Relaxed surfaces of Ga5Sc3O12 (Pm)

Miller indices refer to the conventional cell with roughly a = 12.6 Å, b = 3.2 Å, c = 5.9 Å, beta = 103.0°. A slab's termination, or an adsorbate's site, needn't be the most stable one. Unless it was free, the lattice is the bulk crystal's, which may come from another functional.

A (100) slab (5 Ga, 12 O and 3 Sc atoms), relaxed in r2SCAN with the first 8 atoms held:
20
Lattice="3.1379 0 0 0 5.9185 0 0 0 25.3717" pbc="T T F"
Ga 1.569 3.001 10.527
O 1.569 4.599 11.428
Sc 0 5.901 11.406
O 1.569 1.482 11.603
O 0 0.256 13.561
Sc 1.569 1.738 13.767
O 0 3.028 13.752
Ga 0 4.643 14.598
O 1.569 1.737 7.438
O 1.569 4.248 7.469
Ga 0 2.987 7.685
Ga 1.569 0.04 8.258
O 0 0.055 9.277
O 0 2.951 9.574
O 1.569 4.692 15.574
O 1.569 1.659 15.879
Ga 0 1.68 16.914
Sc 1.569 4.653 17.594
O 0 0.074 17.826
O 0 3.301 17.791

A (100) slab (5 Ga, 12 O and 3 Sc atoms), relaxed in r2SCAN with the first 8 atoms held:
20
Lattice="3.1379 0 0 0 5.9185 0 0 0 25.2817" pbc="T T F"
Ga 0 1.667 10.763
O 0 3.279 11.623
Sc 1.569 4.575 11.558
O 0 0.133 11.811
O 1.569 4.821 13.679
Ga 0 0.326 13.833
O 1.569 1.513 13.791
Ga 1.569 3.184 14.585
O 0 0.323 7.51
O 0 3.009 7.547
Sc 1.569 1.66 7.757
Ga 0 4.633 8.412
O 1.569 4.654 9.446
O 1.569 1.621 9.78
O 0 3.206 15.547
O 0 0.198 15.785
Ga 1.569 0.218 16.815
Sc 0 3.186 17.55
O 1.569 1.827 17.723
O 1.569 4.538 17.745
